Relaxed structures from a DFT study of interstitial H in amorphous InGaZnO4 (cooled at 3 K/ps)

They can include metastable forms and reference structures, such as a clean host or a free molecule. Learned potentials proposed many of the starting structures, and made any amorphous part.

A periodic cell (24 Ga, 1 H, 24 In, 96 O and 24 Zn atoms, charge -1), relaxed in r2SCAN:
169
Lattice="12.9457 0 0 0 12.9457 0 0 0 12.9457" pbc="T T T"
O 7.978 2.982 0.044
Zn 3.471 4.865 0.042
In 11.084 8.335 0.042
O 2.262 6.286 0.148
Zn 3.355 7.918 0.085
O 5.523 1.21 0.19
Zn 1.076 2.445 0.258
O 8.207 12.918 0.263
O 12.387 6.624 0.481
O 5.181 7.603 0.514
Ga 4.612 12.488 0.59
O 9.442 7.428 0.817
In 2.205 10.394 0.794
O 5.162 4.336 0.879
Ga 11.877 4.798 0.911
Ga 9.801 0.596 1.01
Zn 12.357 11.495 1.007
Zn 7.22 1.585 1.308
O 12.167 9.541 1.31
Ga 9.224 3.686 1.416
O 7.576 10.041 1.411
In 6.317 5.959 1.507
O 4.377 10.769 1.519
In 4.304 2.452 1.585
Zn 5.755 9.259 1.653
O 10.873 12.336 1.84
In 1.095 6.784 1.946
Ga 8.592 8.587 1.921
O 3.729 0.456 2.009
O 2.353 8.593 1.95
O 1.148 11.659 2.023
O 0.83 1.936 2.076
O 7.937 4.758 2.162
O 0.411 4.861 2.238
O 9.096 1.83 2.296
O 10.802 4.159 2.322
O 7.071 7.703 2.421
Zn 1.901 0.464 2.573
O 6.082 2.118 2.8
Ga 1.156 3.425 3.069
O 3.059 3.48 3.083
O 2.933 6.282 3.096
Ga 11.801 9.167 3.055
O 9.891 9.086 3.213
O 12.722 7.627 3.402
Ga 3.229 8.065 3.515
Zn 4.483 10.887 3.543
O 5.645 5.676 3.62
O 4.865 8.872 3.572
Zn 10.997 12.13 3.708
Ga 3.932 4.94 3.829
Zn 1.036 11.264 3.987
Ga 5.864 0.888 4.109
O 12.195 10.627 4.085
Zn 11.29 4.322 4.179
In 7.695 4.693 4.16
O 5.885 12.005 4.209
Zn 9.254 1.684 4.279
In 6.469 7.663 4.425
O 1.267 0.254 4.561
O 0.058 3.354 4.585
O 8.398 6.615 4.611
O 2.868 10.93 4.706
Ga 9.267 9.668 4.858
O 9.422 11.52 4.945
O 10.999 0.716 5.033
O 4.303 1.333 5.011
O 9.447 3.551 4.96
O 2.258 8.003 5.04
O 7.515 1.016 5.138
O 7.449 9.474 5.095
In 0.306 7.077 5.325
O 11.348 5.928 5.404
Zn 7.318 11.781 5.5
In 0.057 1.605 5.631
O 3.923 4.482 5.627
O 6.785 4.088 5.845
Ga 9.732 6.756 5.832
In 2.962 12.817 5.849
Ga 3.848 2.729 6.151
O 9.975 8.575 6.167
O 6.051 7.342 6.442
In 2.104 9.581 6.366
Ga 10.305 12.426 6.357
Zn 6.918 2.247 6.499
O 0.203 8.721 6.577
O 2.253 1.949 6.713
Ga 9.367 3.842 6.832
In 5.514 5.37 6.845
O 0.837 5.722 6.845
O 11.476 11.229 7.064
O 1.755 11.484 7.15
O 9.083 5.643 7.198
In 7.17 9.084 7.186
O 11.13 3.596 7.327
O 7.804 11.215 7.277
Zn 11.948 5.336 7.375
O 5.21 2.511 7.454
O 4.187 12.687 7.579
O 9.871 0.596 7.728
O 12.825 1.108 7.702
In 11.467 9.15 7.668
O 8.207 2.813 7.842
O 3.139 8.38 7.762
In 2.134 6.555 8.138
O 3.92 5.507 8.243
O 11.327 7.037 8.231
O 5.632 9.873 8.337
In 12.934 11.963 8.346
Zn 11.125 1.986 8.386
Ga 4.855 1.124 8.636
Zn 3.051 11.643 8.695
In 1.657 1.779 8.764
O 8.018 8.182 8.824
Zn 6.607 11.449 8.833
O 6.52 5.143 8.874
In 8.444 6.197 9.113
Ga 4.376 8.802 9.052
O 0.182 10.059 9.275
Ga 7.396 3.424 9.369
O 10.349 9.665 9.353
O 6.163 0.21 9.494
In 9.343 12.55 9.45
O 1.586 12.664 9.631
O 3.514 1.688 9.72
Ga 4.901 5.642 9.77
O 1.412 3.477 9.92
O 3.388 10.193 9.889
Ga 11.311 7.021 10.032
O 1.903 7.286 10.028
O 11.401 12.444 10.041
O 11.428 2.602 10.231
O 8.787 4.376 10.159
O 5.12 7.455 10.179
Zn 1.634 9.238 10.271
Ga 8.811 9.158 10.271
O 8.119 11.097 10.262
O 12.414 5.595 10.428
O 8.662 1.262 10.515
O 6.279 2.786 10.639
Ga 12.751 3.809 10.74
O 9.593 7.107 10.723
In 11.7 10.438 10.827
Zn 3.228 3.091 10.954
O 4.333 4.716 11.184
O 12.181 8.237 11.174
In 6.783 0.82 11.429
Zn 11.847 0.89 11.354
Zn 4.478 10.682 11.431
In 9.613 2.916 11.485
Ga 1.522 12.539 11.496
O 7.492 8.907 11.607
In 0.787 6.751 11.687
O 0.748 1.187 11.796
Ga 6.126 7.73 11.792
H 4.822 9.199 11.92
O 9.997 9.998 12.061
Zn 6.313 4.015 12.17
O 6.98 6.025 12.239
O 1.97 8.975 12.215
O 0.219 11.346 12.162
O 5.884 11.784 12.16
Zn 8.95 6.106 12.355
O 3.072 11.939 12.36
In 7.912 10.891 12.5
O 12.911 3.909 12.57
O 10.719 1.575 12.742
O 10.126 4.596 12.838
O 2.943 2.967 12.907

A periodic cell (24 Ga, 1 H, 24 In, 96 O and 24 Zn atoms, charge -1), relaxed in HSE06:
169
Lattice="12.9457 0 0 0 12.9457 0 0 0 12.9457" pbc="T T T"
Zn 3.476 4.87 0.014
O 7.978 2.989 0.05
Zn 3.344 7.896 0.117
In 11.108 8.379 0.074
O 5.524 1.212 0.171
Zn 1.081 2.462 0.248
O 2.241 6.279 0.151
O 8.223 12.903 0.277
O 12.388 6.628 0.502
O 5.187 7.606 0.505
Ga 4.619 12.495 0.58
O 9.463 7.458 0.792
In 2.241 10.401 0.821
O 5.164 4.345 0.865
Ga 11.871 4.804 0.915
Ga 9.81 0.591 1.016
Zn 12.358 11.467 1.011
Zn 7.228 1.571 1.295
Ga 9.222 3.689 1.422
O 12.21 9.523 1.357
O 7.578 10.013 1.37
In 6.325 5.953 1.498
O 4.379 10.778 1.515
In 4.307 2.458 1.564
Zn 5.758 9.259 1.634
Ga 8.602 8.586 1.916
O 10.904 12.364 1.856
O 3.729 0.472 1.98
In 1.088 6.778 1.962
O 2.355 8.581 1.962
O 1.166 11.651 2.028
O 0.851 1.946 2.068
O 7.93 4.748 2.178
O 0.407 4.859 2.246
O 9.104 1.834 2.292
O 10.797 4.173 2.323
O 7.091 7.685 2.409
Zn 1.904 0.465 2.56
O 6.068 2.091 2.774
Ga 1.165 3.426 3.065
O 3.068 3.488 3.066
O 2.91 6.282 3.131
Ga 11.811 9.156 3.089
O 9.896 9.088 3.214
O 12.735 7.62 3.433
Ga 3.224 8.061 3.527
O 5.639 5.68 3.601
O 4.865 8.86 3.555
Zn 4.487 10.872 3.554
Zn 11 12.115 3.718
Ga 3.933 4.94 3.825
Zn 1.045 11.266 3.986
Ga 5.85 0.883 4.093
O 12.204 10.621 4.105
Zn 11.312 4.329 4.175
In 7.707 4.71 4.17
O 5.894 12.004 4.178
Zn 9.245 1.691 4.274
In 6.472 7.65 4.393
O 1.275 0.252 4.566
O 0.066 3.326 4.58
O 8.403 6.614 4.628
O 2.876 10.932 4.73
Ga 9.27 9.653 4.867
O 4.297 1.314 5.011
O 9.441 3.553 4.967
O 9.429 11.505 4.965
O 11.003 0.701 5.051
O 7.499 1.024 5.122
O 2.259 8.031 5.052
O 7.457 9.439 5.076
O 11.365 5.929 5.408
In 0.319 7.099 5.353
Zn 7.327 11.792 5.463
In 0.059 1.585 5.62
O 3.925 4.464 5.618
O 6.765 4.112 5.83
Ga 9.751 6.755 5.834
In 2.953 12.811 5.859
Ga 3.846 2.715 6.143
O 10.02 8.568 6.147
O 6.003 7.341 6.392
In 2.106 9.584 6.387
Ga 10.312 12.42 6.371
Zn 6.917 2.272 6.48
O 0.207 8.741 6.592
O 2.255 1.939 6.715
Ga 9.384 3.842 6.834
In 5.491 5.379 6.828
O 0.853 5.754 6.864
In 7.083 9.078 7.142
O 11.446 11.219 7.123
O 9.108 5.64 7.197
O 7.744 11.177 7.233
O 1.738 11.48 7.157
O 11.137 3.601 7.337
O 5.205 2.49 7.438
Zn 11.961 5.344 7.379
O 4.168 12.673 7.58
O 9.863 0.585 7.739
O 12.828 1.094 7.686
In 11.468 9.142 7.679
O 8.201 2.827 7.83
O 3.124 8.392 7.792
O 3.923 5.538 8.237
In 2.134 6.571 8.169
O 11.356 7.045 8.238
Zn 11.14 1.985 8.38
O 5.625 9.858 8.373
In 12.93 11.955 8.365
Ga 4.84 1.115 8.62
O 7.998 8.15 8.728
Zn 3.024 11.646 8.707
In 1.647 1.776 8.752
Zn 6.611 11.461 8.798
O 6.515 5.143 8.857
In 8.441 6.171 9.092
Ga 4.357 8.809 9.086
O 0.162 10.07 9.31
Ga 7.385 3.42 9.36
O 10.367 9.562 9.411
O 6.14 0.203 9.49
In 9.353 12.595 9.486
O 1.569 12.677 9.639
O 3.502 1.696 9.69
Ga 4.909 5.651 9.761
O 1.376 3.455 9.91
O 3.376 10.2 9.905
Ga 11.296 7.05 10.037
O 11.391 12.444 10.049
O 1.869 7.283 10.055
Ga 8.73 9.146 10.143
O 11.408 2.601 10.236
O 8.768 4.358 10.156
O 5.124 7.455 10.186
O 8.158 11.089 10.221
Zn 1.618 9.242 10.313
O 12.386 5.598 10.437
O 8.63 1.265 10.536
O 6.274 2.788 10.632
Ga 12.726 3.811 10.737
O 9.564 7.073 10.675
In 11.678 10.448 10.848
Zn 3.219 3.09 10.935
O 4.317 4.72 11.155
O 12.174 8.227 11.209
In 6.751 0.814 11.416
Zn 11.851 0.899 11.365
Zn 4.479 10.696 11.44
In 9.594 2.917 11.494
Ga 1.516 12.533 11.508
O 7.536 8.908 11.561
In 0.756 6.714 11.699
O 0.747 1.178 11.814
Ga 6.143 7.75 11.791
H 4.91 9.213 11.895
Zn 6.329 4.015 12.17
O 6.987 6.042 12.248
O 2.029 9.02 12.239
O 10.086 10.122 12.202
O 0.212 11.351 12.159
O 5.91 11.788 12.16
Zn 8.966 6.125 12.343
O 3.079 11.95 12.361
In 7.975 10.887 12.487
O 12.903 3.923 12.564
O 10.695 1.573 12.732
O 10.118 4.593 12.844
O 2.95 2.974 12.893

A periodic cell (24 Ga, 24 In, 96 O and 24 Zn atoms), relaxed in r2SCAN:
168
Lattice="12.9457 0 0 0 12.9457 0 0 0 12.9457" pbc="T T T"
Zn 3.478 4.874 0.027
In 11.09 8.326 0.028
O 2.267 6.291 0.13
Zn 3.353 7.909 0.083
O 5.557 1.195 0.2
Zn 1.09 2.469 0.237
O 8.239 12.918 0.244
O 5.211 7.818 0.347
O 12.393 6.622 0.468
Ga 4.647 12.478 0.643
O 9.442 7.412 0.787
In 2.292 10.437 0.763
O 5.173 4.359 0.854
Ga 11.896 4.793 0.902
Ga 9.83 0.602 0.99
Zn 12.405 11.497 0.998
Zn 7.238 1.608 1.33
O 12.16 9.549 1.284
Ga 9.244 3.679 1.391
O 7.64 10.043 1.434
In 6.345 5.948 1.492
O 4.371 10.777 1.544
In 4.318 2.464 1.581
Zn 5.793 9.32 1.626
O 10.906 12.345 1.811
In 1.109 6.791 1.936
O 2.37 8.596 1.931
Ga 8.612 8.555 1.921
O 3.774 0.472 2.046
O 1.197 11.67 1.996
O 0.855 1.947 2.05
O 7.946 4.73 2.146
O 0.431 4.865 2.218
O 9.112 1.835 2.269
O 10.816 4.16 2.305
O 7.048 7.7 2.371
Zn 1.929 0.482 2.561
O 6.096 2.156 2.805
Ga 11.824 9.173 3.034
Ga 1.174 3.431 3.056
O 3.076 3.486 3.079
O 2.952 6.283 3.09
O 9.915 9.055 3.206
O 12.749 7.639 3.389
Ga 3.238 8.071 3.503
O 5.656 5.674 3.606
O 4.879 8.875 3.556
Zn 4.505 10.879 3.571
Zn 11.022 12.143 3.681
Ga 3.942 4.938 3.843
Zn 1.062 11.278 3.958
Ga 5.877 0.902 4.095
In 7.686 4.679 4.149
O 12.219 10.64 4.054
Zn 11.302 4.331 4.164
O 5.91 12.018 4.185
Zn 9.275 1.694 4.262
In 6.477 7.676 4.4
O 1.292 0.269 4.542
O 0.072 3.365 4.569
O 8.396 6.616 4.567
O 2.881 10.938 4.705
Ga 9.281 9.681 4.827
O 9.451 3.56 4.941
O 9.443 11.529 4.922
O 11.019 0.728 5.004
O 4.344 1.347 5.032
O 7.538 1.025 5.118
O 2.293 7.994 5.051
O 7.462 9.498 5.074
In 0.324 7.079 5.31
O 11.355 5.942 5.384
Zn 7.347 11.808 5.475
In 0.077 1.613 5.61
O 3.954 4.473 5.646
O 6.782 4.086 5.849
Ga 9.732 6.765 5.79
In 2.981 12.836 5.838
Ga 3.9 2.724 6.195
O 9.948 8.585 6.158
In 2.1 9.596 6.34
Ga 10.333 12.441 6.327
O 6.076 7.368 6.423
Zn 6.943 2.24 6.492
O 0.204 8.729 6.556
O 2.286 1.953 6.716
Ga 9.373 3.855 6.81
In 5.531 5.41 6.833
O 0.843 5.748 6.852
O 11.489 11.238 7.051
O 1.75 11.5 7.122
O 9.074 5.658 7.16
In 7.221 9.095 7.159
O 11.132 3.619 7.312
O 7.828 11.274 7.276
Zn 11.952 5.356 7.365
O 5.264 2.448 7.517
In 11.462 9.159 7.634
O 4.198 12.677 7.579
O 9.887 0.598 7.704
O 12.829 1.118 7.678
O 8.22 2.833 7.839
O 3.096 8.475 7.837
In 2.122 6.613 8.141
O 3.935 5.607 8.229
O 11.305 7.057 8.214
O 5.674 9.886 8.282
In 0 11.968 8.339
Zn 11.124 1.999 8.35
Zn 3.015 11.613 8.648
Ga 4.815 1.086 8.699
In 1.638 1.803 8.749
O 8.046 8.205 8.818
Zn 6.659 11.462 8.816
O 6.513 5.196 8.876
Ga 4.425 8.857 9.047
In 8.484 6.214 9.08
Ga 7.36 3.47 9.329
O 10.378 9.718 9.331
O 0.252 10.066 9.279
In 9.416 12.488 9.407
O 1.606 12.675 9.614
O 3.476 1.729 9.722
Ga 4.887 5.711 9.767
O 5.755 12.861 9.815
O 1.403 3.515 9.894
O 3.521 10.26 9.95
Ga 11.319 7.044 10.014
O 11.447 12.434 10.03
O 1.919 7.283 10.058
O 11.413 2.602 10.203
O 8.754 4.392 10.16
O 5.109 7.529 10.239
O 8.127 11.115 10.25
Ga 8.845 9.187 10.263
Zn 1.706 9.252 10.281
O 12.389 5.59 10.385
O 8.653 1.198 10.45
O 6.282 2.717 10.576
Ga 12.735 3.805 10.713
O 9.601 7.122 10.716
In 11.763 10.427 10.822
Zn 3.198 3.136 10.939
Zn 4.609 11.431 10.99
O 4.381 4.728 11.17
O 12.206 8.234 11.168
Zn 11.854 0.895 11.332
In 9.59 2.891 11.432
In 6.857 0.812 11.483
Ga 1.54 12.592 11.485
O 7.471 8.951 11.562
In 0.771 6.682 11.666
O 0.749 1.238 11.751
Ga 6.255 7.651 11.754
O 10.004 9.976 12.01
Zn 6.291 3.967 12.129
O 2.086 9.052 12.189
O 0.261 11.375 12.151
O 7.015 5.991 12.258
Zn 9 6.066 12.327
O 5.929 11.683 12.306
O 3.134 12.072 12.318
O 0.005 3.955 12.537
In 7.97 10.88 12.519
O 10.715 1.584 12.704
O 10.145 4.557 12.813
O 2.966 2.98 12.897
O 7.966 2.963 12.943

A periodic cell (24 Ga, 1 H, 24 In, 96 O and 24 Zn atoms, charge +1), relaxed in r2SCAN:
169
Lattice="12.9457 0 0 0 12.9457 0 0 0 12.9457" pbc="T T T"
O 8.293 12.858 0.016
O 2.348 6.343 0.092
Zn 3.347 8.062 0.08
In 11.167 8.267 0.098
O 5.424 1.182 0.183
Zn 1.049 2.405 0.278
O 5.213 7.939 0.294
O 12.5 6.626 0.516
Zn 11.535 11.298 0.623
In 1.379 10.182 0.735
Ga 4.653 12.458 0.667
O 5.198 4.344 0.774
O 9.494 7.379 0.774
Ga 12.074 4.822 0.94
Ga 9.674 0.655 0.958
O 12.312 9.553 1.341
Zn 7.18 2.381 1.414
In 6.374 5.901 1.423
O 7.695 10 1.415
In 4.261 2.502 1.476
Ga 9.531 3.796 1.604
Zn 5.854 9.303 1.627
O 4.514 10.856 1.784
Ga 8.668 8.53 1.917
O 2.402 8.574 1.895
O 10.74 12.43 1.865
In 1.258 6.712 1.959
H 3.539 10.858 1.969
O 1.037 1.825 2.09
O 7.898 4.482 2.056
O 0.65 4.762 2.126
O 9.136 2.002 2.183
O 1.869 11.451 2.222
O 4.03 0.499 2.297
O 7.115 7.621 2.306
O 11.025 4.372 2.418
Zn 2.091 0.38 2.684
O 6.002 2.334 2.871
Ga 1.279 3.346 3.074
O 3.155 3.453 3.084
O 3.059 6.276 3.113
Ga 11.912 9.143 3.119
O 9.998 9.074 3.174
O 12.821 7.587 3.365
O 5.738 5.605 3.529
Ga 3.279 8.076 3.499
O 4.955 8.806 3.532
Ga 5.443 0.809 3.708
Zn 11.151 12.143 3.678
Ga 4.029 4.894 3.839
Zn 4.77 10.713 3.931
O 12.352 10.654 4.032
Zn 1.246 11.19 4.049
In 7.692 4.615 4.11
O 6.011 12.085 4.173
Zn 9.366 1.698 4.284
Zn 11.434 4.324 4.314
In 6.556 7.572 4.347
O 8.477 6.54 4.484
O 1.398 0.179 4.629
O 0.173 3.31 4.569
O 9.546 3.599 4.846
Ga 9.304 9.683 4.813
O 3.084 10.897 4.926
O 9.526 11.516 4.933
O 11.142 0.717 4.993
O 2.31 8.061 5.019
O 7.497 9.419 4.989
O 7.72 1.084 5.056
O 4.308 1.3 5.069
In 0.383 7.097 5.319
O 11.418 5.977 5.399
Zn 7.501 12.121 5.433
In 0.2 1.571 5.647
O 4.008 4.442 5.632
Ga 9.761 6.754 5.763
O 6.869 4.116 5.86
In 3.075 12.8 6.001
O 10.028 8.569 6.1
Ga 3.9 2.705 6.217
Zn 6.883 2.215 6.34
O 6.019 7.346 6.328
Ga 10.447 12.434 6.302
In 2.167 9.592 6.43
O 0.252 8.756 6.544
Ga 9.401 3.848 6.723
O 2.293 1.92 6.769
O 0.881 5.703 6.797
In 5.559 5.375 6.864
In 7.072 9.135 7.047
O 9.15 5.64 7.143
O 11.507 11.19 7.099
O 11.173 3.595 7.235
O 7.65 11.351 7.219
Zn 11.979 5.342 7.343
O 1.827 11.511 7.256
O 5.273 2.449 7.469
O 8.306 2.71 7.641
In 11.495 9.107 7.636
O 9.949 0.557 7.681
O 12.843 1.088 7.715
O 4.365 12.73 7.762
O 3.095 8.422 7.875
In 2.123 6.546 8.126
O 3.898 5.524 8.23
O 11.439 7.032 8.22
O 5.579 9.893 8.233
Zn 11.133 2.008 8.324
Zn 6.108 11.762 8.3
In 0.009 11.953 8.381
O 7.957 8.139 8.627
In 1.623 1.776 8.799
O 6.476 5.308 8.825
Zn 3.066 11.734 8.803
Ga 4.992 1.371 8.994
In 8.383 6.089 9.036
Ga 4.393 8.865 9.09
Ga 7.729 2.866 9.335
O 0.191 10.024 9.272
In 9.304 12.497 9.33
O 10.34 9.498 9.384
Ga 4.909 5.731 9.719
O 1.564 12.641 9.722
O 3.419 1.72 9.801
O 1.368 3.529 9.891
Ga 11.26 7.001 10.01
O 1.92 7.274 10.007
Ga 8.604 9.226 9.952
O 3.501 10.25 10.023
O 11.361 12.381 10.039
O 5.762 12.81 9.952
O 8.699 4.225 10.116
O 6.136 2.505 10.164
O 11.405 2.601 10.191
Zn 1.711 9.239 10.18
O 8.583 1.338 10.251
O 5.082 7.548 10.266
O 8.244 11.071 10.302
O 12.378 5.609 10.512
O 9.533 6.906 10.621
Ga 12.711 3.82 10.725
In 11.683 10.372 10.766
Zn 3.095 3.184 10.943
O 4.457 4.675 11.118
Zn 4.63 11.464 11.052
O 12.107 8.213 11.19
Zn 11.822 0.871 11.291
In 9.631 2.933 11.501
O 7.61 8.88 11.513
In 6.866 0.854 11.606
Ga 1.558 12.582 11.604
In 0.818 6.797 11.659
Ga 6.27 7.685 11.732
O 0.697 1.201 11.787
Zn 6.215 3.987 11.853
O 1.847 8.903 12.142
O 6.999 6.009 12.234
Zn 8.983 6.062 12.302
O 0.186 11.36 12.265
O 10.316 10.228 12.429
O 3.15 12.088 12.391
O 7.655 2.808 12.547
In 7.989 10.832 12.48
O 5.906 11.532 12.453
O 12.851 3.823 12.561
O 10.67 1.554 12.679
O 2.887 3.052 12.887
O 10.078 4.521 12.91
Zn 3.523 4.926 12.919

A periodic cell (24 Ga, 1 H, 24 In, 96 O and 24 Zn atoms, charge +1), relaxed in HSE06:
169
Lattice="12.9457 0 0 0 12.9457 0 0 0 12.9457" pbc="T T T"
O 2.342 6.337 0.099
Zn 3.338 8.057 0.099
In 11.177 8.266 0.098
O 5.424 1.177 0.174
Zn 1.061 2.416 0.277
O 5.207 7.982 0.276
O 12.508 6.626 0.526
Zn 11.527 11.288 0.628
Ga 4.644 12.459 0.645
O 5.202 4.358 0.776
O 9.502 7.396 0.758
In 1.352 10.158 0.754
Ga 9.661 0.646 0.949
Ga 12.085 4.825 0.953
O 12.3 9.54 1.35
Zn 7.187 2.36 1.428
In 6.404 5.876 1.442
O 7.695 9.984 1.385
In 4.264 2.51 1.457
Ga 9.532 3.789 1.603
Zn 5.847 9.317 1.615
O 4.501 10.873 1.781
Ga 8.666 8.528 1.909
O 2.393 8.56 1.907
O 10.732 12.434 1.861
In 1.263 6.704 1.973
H 3.528 10.875 1.953
O 1.042 1.837 2.09
O 7.907 4.468 2.093
O 9.134 1.997 2.172
O 0.646 4.768 2.15
O 1.862 11.435 2.216
O 3.997 0.511 2.261
O 7.123 7.607 2.301
O 11.025 4.363 2.411
Zn 2.065 0.37 2.67
O 5.975 2.304 2.851
Ga 1.289 3.345 3.081
O 3.162 3.466 3.066
O 3.05 6.278 3.148
Ga 11.902 9.13 3.125
O 9.991 9.068 3.172
O 12.829 7.589 3.379
O 5.744 5.606 3.531
Ga 3.278 8.077 3.508
O 4.952 8.809 3.525
Ga 5.37 0.795 3.67
Zn 11.129 12.125 3.681
Ga 4.036 4.893 3.842
Zn 4.749 10.718 3.926
O 12.348 10.645 4.018
Zn 1.242 11.187 4.047
In 7.715 4.638 4.137
O 5.995 12.097 4.132
Zn 9.383 1.705 4.294
Zn 11.453 4.33 4.307
In 6.558 7.574 4.332
O 8.483 6.548 4.5
O 1.392 0.171 4.631
O 0.179 3.284 4.571
Ga 9.306 9.671 4.819
O 9.557 3.608 4.859
O 3.078 10.901 4.948
O 9.536 11.499 4.946
O 11.147 0.697 5.012
O 2.3 8.094 5.018
O 7.509 9.387 4.987
O 7.769 1.077 5.087
O 4.274 1.28 5.056
In 0.389 7.127 5.331
O 11.435 5.981 5.398
Zn 7.485 12.123 5.395
In 0.196 1.549 5.64
O 4.019 4.422 5.63
Ga 9.78 6.756 5.766
O 6.855 4.127 5.854
In 3.057 12.796 6.011
O 10.066 8.564 6.083
Ga 3.908 2.686 6.213
Zn 6.914 2.228 6.336
O 6.003 7.346 6.3
Ga 10.437 12.427 6.32
In 2.165 9.597 6.445
O 0.251 8.776 6.552
Ga 9.432 3.857 6.734
O 2.298 1.913 6.77
O 0.901 5.744 6.801
In 5.553 5.388 6.85
In 7.042 9.131 7.036
O 9.171 5.645 7.145
O 11.497 11.192 7.13
O 7.579 11.311 7.154
O 11.191 3.606 7.253
Zn 12.005 5.354 7.339
O 1.809 11.509 7.259
O 5.284 2.406 7.448
O 8.324 2.735 7.646
In 11.495 9.108 7.639
O 9.953 0.54 7.713
O 12.852 1.084 7.706
O 4.345 12.712 7.761
O 3.096 8.43 7.878
In 2.138 6.56 8.136
O 3.905 5.541 8.226
O 11.465 7.04 8.227
Zn 11.151 2.011 8.326
O 5.593 9.863 8.276
Zn 6.084 11.745 8.277
In 0.004 11.954 8.391
O 7.986 8.148 8.588
In 1.627 1.776 8.784
O 6.479 5.34 8.802
Zn 3.04 11.734 8.806
Ga 4.996 1.359 8.984
In 8.384 6.097 9.02
Ga 4.381 8.861 9.11
Ga 7.731 2.868 9.334
O 0.191 10.044 9.297
O 10.357 9.476 9.395
In 9.345 12.536 9.397
Ga 4.921 5.736 9.711
O 1.549 12.658 9.725
O 3.422 1.726 9.769
O 1.353 3.497 9.9
Ga 8.605 9.241 9.919
O 5.771 12.81 9.941
Ga 11.271 6.998 10.011
O 1.912 7.279 10.011
O 3.493 10.252 10.024
O 6.14 2.494 10.147
O 8.671 4.232 10.129
O 11.376 12.383 10.07
O 11.396 2.615 10.203
Zn 1.704 9.243 10.202
O 8.581 1.354 10.265
O 5.081 7.543 10.273
O 8.279 11.08 10.291
O 12.399 5.615 10.526
O 9.542 6.875 10.598
Ga 12.709 3.824 10.737
In 11.681 10.366 10.772
Zn 3.105 3.172 10.929
Zn 4.634 11.477 11.041
O 4.469 4.673 11.102
O 12.107 8.204 11.201
Zn 11.829 0.899 11.309
In 9.616 2.947 11.506
O 7.606 8.889 11.473
In 6.858 0.869 11.602
Ga 1.549 12.569 11.609
In 0.823 6.808 11.669
Ga 6.27 7.699 11.738
O 0.695 1.18 11.825
Zn 6.224 4.002 11.862
O 1.835 8.9 12.162
O 6.997 6.03 12.26
Zn 8.985 6.072 12.292
O 0.196 11.344 12.28
O 10.331 10.221 12.424
O 3.161 12.11 12.366
In 7.971 10.829 12.46
O 5.901 11.521 12.45
O 7.644 2.807 12.553
O 12.835 3.818 12.572
O 10.637 1.556 12.67
O 2.899 3.061 12.875
O 10.054 4.517 12.914
Zn 3.535 4.932 12.897
O 8.288 12.849 12.94
